Relaxed structures: amorphous Ge20Sb13Te67

A learned potential made each cell by melting and quenching, and DFT then relaxed it at 0 K.

A cell of the glass, with its volume free (Ge20Sb12Te66), relaxed in r2SCAN+rVV10:
98
Lattice="14.8448 0 0 0 14.8448 0 0 0 14.8448" pbc="T T T"
Te 1.942 12.115 0.275
Sb 13.151 2.627 0.354
Te 4.113 0.928 0.521
Te 1.19 4.964 0.91
Te 10.806 1.224 1.011
Te 9.202 4.402 1.038
Te 5.252 4.419 1.141
Ge 3.438 6.293 1.276
Te 6.728 1.073 1.52
Te 8.037 7.059 1.488
Te 14.517 8.885 1.851
Ge 2.432 9.607 1.893
Te 7.46 10.232 1.887
Te 0.297 1.35 1.978
Sb 11.964 11.574 2.016
Te 4.954 11.116 2.364
Te 9.448 13.092 2.551
Ge 1.115 13.037 2.896
Te 12.714 4.391 2.951
Te 10.634 8.267 3.159
Sb 0.323 6.413 3.566
Te 3.147 7.41 3.65
Sb 11.076 0.357 3.776
Te 4.551 3.877 3.782
Te 3.15 14.824 3.894
Te 13.23 13.092 4.045
Sb 5.921 1.402 4.236
Sb 10.02 5.486 4.19
Te 7.212 6.523 4.178
Sb 14.045 2.38 4.424
Ge 8.131 9.172 4.514
Te 1.727 10.902 4.463
Te 8.82 2.447 4.862
Ge 8.946 11.825 4.919
Te 12.267 9.577 5.048
Ge 4.303 11.953 5.03
Te 1.422 4.006 5.337
Te 6.942 13.522 5.51
Te 5.539 9.579 5.809
Te 13.855 7.509 6.089
Ge 2.929 0.136 6.51
Te 10.748 13.112 6.463
Te 10.878 5.938 6.85
Te 0.465 0.457 7.215
Te 4.641 1.942 7.203
Te 9.161 8.729 7.161
Ge 9.178 1.552 7.347
Te 4.128 6.027 7.523
Te 14.833 4.794 7.74
Ge 8.476 13.991 7.665
Sb 0.716 11.77 7.795
Te 3.509 12.753 7.789
Te 8.172 6.077 7.889
Te 1.91 9.106 8.013
Te 7.151 10.535 7.953
Te 11.754 1.656 8.207
Te 12.739 10.271 8.758
Ge 2.345 4.859 9.009
Te 8.192 3.21 9.159
Ge 5.532 7.494 9.313
Ge 10.847 3.863 9.832
Ge 1.286 0.519 9.871
Te 3.338 2.538 9.889
Te 6.69 14.144 9.862
Te 11.181 14.355 9.986
Te 9.483 10.918 10.23
Ge 4.914 11.601 10.223
Ge 14.65 9.045 10.298
Te 3.46 9.221 10.331
Te 14.153 2.404 10.491
Te 13.906 6.348 10.515
Te 10.477 6.884 10.648
Ge 12.741 12.2 10.569
Te 0.528 12.393 10.628
Te 5.237 5.451 11.029
Te 1.796 6.15 11.233
Sb 8.112 8.612 11.443
Ge 8.701 1.092 11.473
Ge 7.894 12.484 11.572
Te 4.094 13.846 11.751
Te 10.789 2.817 12.387
Te 2.116 3.17 12.599
Te 6.164 10.725 12.556
Te 13.454 0.788 12.664
Te 13.346 9.632 12.819
Ge 11.378 11.725 12.827
Te 6.68 2.335 12.854
Ge 11.515 7.776 12.858
Sb 8.425 4.487 13.141
Te 1.518 0.51 13.228
Te 6.225 6.636 13.332
Te 9.137 13.854 13.354
Te 9.445 8.992 13.931
Sb 0.111 7.311 14.372
Te 3.555 8.301 14.487
Te 12.39 6.122 14.635
Sb 4.57 13.078 14.55
Te 13.038 12.979 14.687

A cell of the glass, with its volume free (Ge20Sb12Te66), relaxed in r2SCAN+rVV10:
98
Lattice="14.9543 0 0 0 14.9543 0 0 0 14.9543" pbc="T T T"
Te 14.285 11.902 0.116
Te 9.989 10.912 0.545
Sb 3.106 10.762 0.842
Te 6.471 7.763 0.91
Te 7.272 4.188 1.242
Ge 0.436 14.037 1.283
Sb 7.117 1.304 1.38
Te 2.226 4.513 1.406
Te 10.593 6.839 1.443
Te 6.681 13.081 1.66
Ge 1.753 7 1.846
Sb 10.006 3.917 1.88
Te 12.34 11.088 1.989
Te 3.986 13.476 1.985
Te 9.979 0.714 2.271
Ge 4.807 9.245 2.341
Te 13.494 3.23 2.536
Te 14.256 7.566 2.657
Sb 8.687 8.484 2.912
Te 1.326 10.964 3.098
Te 13.486 14.265 3.335
Te 2.234 1.294 3.4
Te 3.379 7.632 3.841
Ge 2.728 3.812 3.876
Ge 13.935 5.344 4.003
Ge 14.649 1.489 4.172
Te 6.22 10.351 4.248
Te 6.977 0.815 4.449
Te 9.454 12.671 4.411
Te 5.127 4.612 4.499
Ge 3.337 11.906 4.763
Te 8.163 6.463 4.878
Te 11.171 9.152 4.978
Ge 1.088 9.004 5.064
Te 11.747 5.046 5.352
Te 1.049 4.99 5.58
Sb 4.251 14.762 5.703
Sb 11.701 13.748 5.91
Ge 6.15 2.729 6.016
Te 1.518 13.663 6.013
Sb 6.18 8.101 6.1
Te 10.456 1.331 6.345
Ge 9.623 10.867 6.283
Te 13.944 10.584 6.39
Te 14.774 2.269 6.702
Te 3.02 10.054 6.867
Te 6.213 12.991 6.873
Sb 11.305 7.183 7.14
Te 8.109 3.707 7.455
Te 4.232 1.891 7.595
Te 14.097 7.979 7.841
Te 7.871 9.659 7.773
Sb 1.051 11.745 8.101
Te 13.79 0.004 8.252
Te 5.687 5.398 8.264
Te 10.417 12.531 8.286
Te 3.044 6.712 8.452
Sb 8.618 14.902 8.496
Ge 11.91 2.032 8.589
Ge 5.436 12.301 9.257
Te 10.602 4.808 9.439
Te 14.686 5.261 9.481
Te 11.938 9.314 9.849
Te 4.986 9.799 9.961
Te 3.195 13.401 10.004
Te 10.495 0.691 10.489
Te 0.063 1.436 10.627
Te 8.937 6.967 10.584
Ge 6.684 5.528 10.717
Te 7.339 13.286 10.726
Te 1.167 9.697 10.804
Sb 2.076 6.189 11.02
Te 3.388 3.595 11.373
Te 12.798 4.975 11.531
Te 9.939 10.56 11.466
Te 12.806 12.852 11.451
Ge 13.705 10.324 11.584
Te 7.07 3.152 11.691
Ge 6.918 8.89 11.658
Ge 3.119 11.385 11.863
Te 5.124 6.951 12.278
Ge 14.634 14.457 12.377
Te 5.22 14.867 12.719
Te 1.214 2.752 13.093
Te 1.803 13.396 13.448
Te 8.114 0.385 13.492
Ge 5.263 3.969 13.587
Te 14.847 5.127 13.598
Te 9.531 6.827 13.626
Ge 10.692 9.207 13.558
Te 13.263 8.801 13.699
Ge 6.875 12.95 13.869
Te 10.756 3.329 14.137
Te 6.733 10.174 14.092
Sb 10.94 0.556 14.596
Te 14.003 0.894 14.601
Te 2.158 8.233 14.602
Te 4.417 1.593 14.837

A cell of the glass, with its volume free (Ge20Sb14Te68), relaxed in r2SCAN+rVV10:
102
Lattice="15.1234 0 0 0 15.1234 0 0 0 15.1234" pbc="T T T"
Ge 0.776 1.63 0.108
Te 14.697 14.297 0.309
Te 10.396 3.007 0.439
Te 9.049 6.649 0.653
Te 5.298 6.767 0.745
Sb 9.375 9.458 0.946
Te 3.3 12.086 1.025
Sb 4.522 4 1.163
Te 6.851 0.143 1.332
Ge 0.841 5.48 1.382
Te 10.885 0.51 1.533
Te 2.983 8.041 1.531
Te 2.932 1.15 1.655
Te 11.234 12.319 1.832
Te 14.423 3.103 1.922
Sb 11.43 6.137 2.179
Te 6.763 12.681 2.271
Sb 1.302 13.594 2.439
Te 12.194 8.778 2.643
Te 6.944 3.739 2.691
Ge 7.229 6.453 3.013
Te 15.084 11.127 3.215
Te 2.644 4.433 3.31
Te 0.114 7.304 3.509
Te 8.051 9.563 3.487
Ge 12.984 12.514 3.782
Sb 9.267 12.152 4.026
Te 9.684 0.217 4.1
Ge 2.848 7.036 4.055
Te 13.699 14.983 4.332
Sb 9.66 3.352 4.513
Te 3.935 10.594 4.564
Te 9.566 6.199 4.706
Ge 5.415 12.789 4.69
Te 13.815 5.51 5.134
Te 3.742 14.73 5.12
Ge 11.029 8.77 5.187
Te 5.548 6.828 5.629
Te 11.694 11.513 5.83
Ge 11.63 0.169 6.072
Te 11.878 2.892 6.207
Te 5.256 3.186 6.167
Ge 6.154 9.406 6.173
Te 1.151 13.402 6.225
Te 1.157 2.483 6.47
Te 7.211 12.202 6.557
Te 7.953 2.993 6.838
Te 13.019 7.61 6.827
Te 0.887 9.153 6.891
Te 7.975 14.944 6.964
Ge 7.93 6.541 7.152
Sb 2.897 11.165 7.168
Te 8.73 9.064 7.383
Sb 2.147 0.396 8.103
Te 2.665 5.945 8.122
Te 14.244 12.111 8.136
Te 10.202 5.589 8.408
Ge 4.655 4.246 8.495
Te 5.155 9.779 8.754
Ge 0.115 3.116 8.901
Te 6.064 0.172 9.012
Te 11.835 9.738 9.141
Ge 12.498 13.969 9.35
Te 13.073 4.72 9.425
Ge 1.487 8.954 9.491
Te 6.406 5.938 9.612
Te 10.09 11.998 9.655
Te 14.95 0.644 9.852
Ge 3.781 7.757 9.887
Te 10.601 1.421 9.988
Sb 8.588 3.7 10.089
Te 1.042 11.518 10.15
Te 3.525 2.541 10.159
Te 8.089 8.721 10.526
Sb 10.724 7.561 10.749
Sb 1.652 4.644 10.769
Te 3.901 13.746 10.844
Te 14.901 7.652 11.114
Sb 8.024 14.488 11.084
Ge 11.893 3.269 11.299
Ge 13.801 10.438 11.73
Te 13.063 13.249 11.951
Ge 10.756 12 12.237
Te 10.026 4.852 12.355
Te 6.125 12.906 12.436
Te 3.299 10.102 12.515
Te 3.585 6.085 12.558
Te 7.945 1.745 12.68
Te 13.755 2.386 12.925
Te 6.867 7.829 12.918
Te 1.86 14.218 12.857
Te 11.34 9.567 13.092
Te 5.338 2.267 13.393
Sb 1.478 8.091 13.447
Te 2.05 4.011 13.816
Te 9.209 13.334 13.764
Ge 1.914 11.809 13.956
Te 14.775 10.554 14.354
Te 13.085 6.294 14.744
Te 6.844 9.936 14.662
Sb 4.545 14.923 14.795
Ge 12.867 3.726 15.004

A cell of the glass, with its volume free (Ge20Sb12Te66), relaxed in r2SCAN+rVV10:
98
Lattice="14.9123 0 0 0 14.9123 0 0 0 14.9123" pbc="T T T"
Ge 4.034 3.719 0.632
Ge 1.285 9.875 0.642
Te 7.186 0.798 0.677
Ge 9.418 10.327 0.684
Te 9.953 6.076 0.824
Te 2.225 12.427 1.23
Te 13.296 14.176 1.239
Te 13.288 3.553 1.359
Te 1.795 5.011 1.619
Te 3.841 8.713 1.58
Te 11.933 9.838 1.734
Sb 12.679 7.122 1.964
Te 9.645 2.223 2.135
Te 9.703 12.641 2.102
Te 4.703 2.167 2.512
Te 7.95 9.034 2.649
Te 1.642 1.306 2.75
Ge 13.858 1.383 2.836
Ge 9.143 4.681 2.888
Ge 2.273 7.24 3.031
Sb 6.664 11.626 3.374
Te 0.081 8.596 3.509
Te 6.744 5.328 3.664
Te 4.856 14.109 3.93
Ge 2.18 3.951 4.162
Te 10.014 8.761 4.592
Te 14.432 4.501 4.733
Te 4.659 10.054 4.781
Sb 2.91 12.284 4.881
Te 14.142 13.563 4.956
Te 12.574 0.985 5.163
Te 10.416 4.81 5.174
Te 3.21 6.432 5.302
Te 12.299 11.559 5.342
Te 8.343 1.354 5.467
Ge 10.143 14.031 5.511
Ge 8.039 5.695 5.923
Te 7.989 12.092 5.888
Te 5.016 3.034 6.194
Sb 0.281 7.14 6.216
Sb 6.325 14.401 6.5
Te 8.159 8.207 6.655
Te 12.288 7.791 6.774
Te 1.448 1.709 6.938
Te 0.926 9.938 7.148
Ge 14.081 3.328 7.181
Te 3.288 13.035 7.574
Te 6.819 4.359 7.852
Sb 13.109 10.267 7.923
Sb 5.057 10.836 8.059
Ge 8.697 1.926 8.203
Ge 3.113 3.584 8.162
Te 10.541 14.565 8.215
Te 10.715 3.809 8.521
Te 14.196 13.375 8.649
Te 0.361 5.284 8.741
Te 3.288 8.821 8.857
Ge 0.746 0.532 9.222
Te 4.473 1.403 9.163
Te 9.367 11.04 9.26
Te 8.009 13.717 9.28
Te 6.038 8.03 9.354
Ge 12.766 6.349 9.683
Te 10.444 8.204 9.754
Te 13.904 1.953 10.554
Te 14.37 8.399 10.625
Te 5.572 11.941 10.664
Te 2.727 0.005 10.871
Ge 10.09 4.228 11.036
Te 3.974 5.601 11.006
Ge 7.249 9.85 11.01
Sb 12.853 14.223 10.988
Te 6.715 2.075 11.132
Te 8.09 5.978 11.138
Sb 10.875 11.557 11.687
Ge 6.118 4.482 12.069
Te 12.149 5.25 12.225
Te 1.733 4.391 12.354
Te 10.506 8.718 12.503
Te 0.085 13.072 12.542
Te 9.209 2.31 12.585
Te 8.592 12.646 12.833
Ge 13.214 8.846 12.91
Te 2.177 9.565 12.954
Te 3.258 2.282 13.47
Te 6.225 8.641 13.455
Sb 3.647 12.256 13.707
Te 5.312 14.638 13.716
Te 14.266 2.598 13.779
Sb 3.67 7.338 13.915
Te 11.562 0.459 14.233
Te 13.495 11.203 14.245
Te 14.235 6.991 14.493
Te 6.166 4.971 14.693
Sb 0.921 0.301 14.88
Ge 10.817 3.453 14.889
Te 5.923 11.009 14.87
Ge 9.274 14.128 14.908

A cell of the glass, with its volume free (Ge20Sb14Te68), relaxed in r2SCAN+rVV10:
102
Lattice="15.2205 0 0 0 15.2205 0 0 0 15.2205" pbc="T T T"
Ge 5.595 10.436 0.117
Te 2.448 14.102 0.524
Te 4.612 7.997 0.76
Te 5.813 1.688 0.911
Te 8.226 10.31 0.92
Te 9.563 4.353 1.181
Te 8.87 7.176 1.276
Sb 14.214 8.825 1.403
Ge 1.872 11.382 1.611
Te 13.322 6.255 2.112
Sb 10.094 1.137 2.205
Ge 5.02 13.818 2.226
Te 11.397 13.845 2.171
Te 12.59 2.566 2.307
Ge 0.622 3.951 2.368
Te 3.187 5.018 2.502
Te 4.493 11.156 2.567
Te 7.63 13.633 2.634
Sb 13.916 0.001 2.851
Te 1.416 8.629 2.935
Te 1.513 1.43 3.086
Te 12.699 10.575 3.156
Te 6.713 4.463 3.496
Sb 4.364 2.7 3.706
Te 0.868 12.856 3.736
Te 8.45 9.366 4.593
Te 4.069 14.724 4.679
Ge 14.624 11.036 4.928
Te 9.574 1.327 5.043
Te 10.441 5.461 4.977
Sb 7.447 12.044 4.997
Ge 8.507 3.761 5.213
Ge 12.115 2.751 5.263
Te 5.314 6.813 5.354
Te 14.828 4.166 5.472
Ge 2.645 5.699 5.469
Te 13.347 7.584 5.498
Te 13.421 0.247 5.671
Sb 0.719 8.79 5.709
Te 10.064 12.895 5.745
Sb 0.891 1.682 5.864
Te 4.307 9.442 5.929
Sb 10.884 10.143 5.886
Te 3.599 3.361 6.435
Te 6.32 14.912 6.355
Te 2.78 12.706 6.702
Te 13.637 11.937 7.215
Te 7.712 3.649 7.708
Ge 10.233 5.332 7.769
Ge 6.014 5.82 7.844
Ge 5.007 13.335 7.989
Te 11.544 2.901 8.157
Te 1.813 6.608 8.195
Te 12.814 7.032 8.156
Ge 15.02 9.849 8.309
Sb 14.043 4.2 8.358
Te 7.743 7.767 8.406
Te 6.288 11.07 8.367
Te 9.231 14.459 8.43
Sb 3.694 8.709 8.601
Te 10.366 9.806 8.765
Te 15.154 1.482 9.145
Te 2.154 11.105 9.06
Ge 9.818 12.179 9.707
Te 4.304 14.591 10.136
Sb 12.964 14.568 10.063
Ge 4.665 5.565 10.188
Ge 8.335 6.748 10.742
Te 10.814 6.006 10.772
Te 0.31 13.631 10.823
Te 8.594 0.457 10.913
Te 14.301 9.375 10.887
Te 7.443 11.668 10.888
Te 6.911 4.587 11.236
Te 2.711 4.047 11.417
Te 14.071 4.808 11.395
Sb 1.134 6.634 11.352
Ge 6.533 14.156 11.425
Te 11.583 12.463 11.578
Te 4.388 7.777 11.667
Ge 14.986 2.201 11.773
Te 12.239 1.451 11.916
Ge 0.2 11.392 12.24
Te 8.232 8.586 12.6
Te 2.641 10.942 13.042
Ge 3.167 13.621 13.093
Te 10.373 4.835 13.338
Te 4.436 1.9 13.75
Te 5.779 13.416 13.802
Te 12.268 8.45 13.943
Te 9.483 11.694 13.921
Te 5.502 6.359 13.963
Ge 9.944 7.319 14.145
Te 0.997 7.126 14.249
Sb 2.922 4.334 14.335
Te 14.001 11.824 14.435
Te 9.054 14.432 14.392
Sb 13.711 5.779 14.505
Te 11.663 0.095 14.556
Te 7.629 3.352 14.68
Te 15.02 14.342 14.807
Te 0.329 3.136 15.019
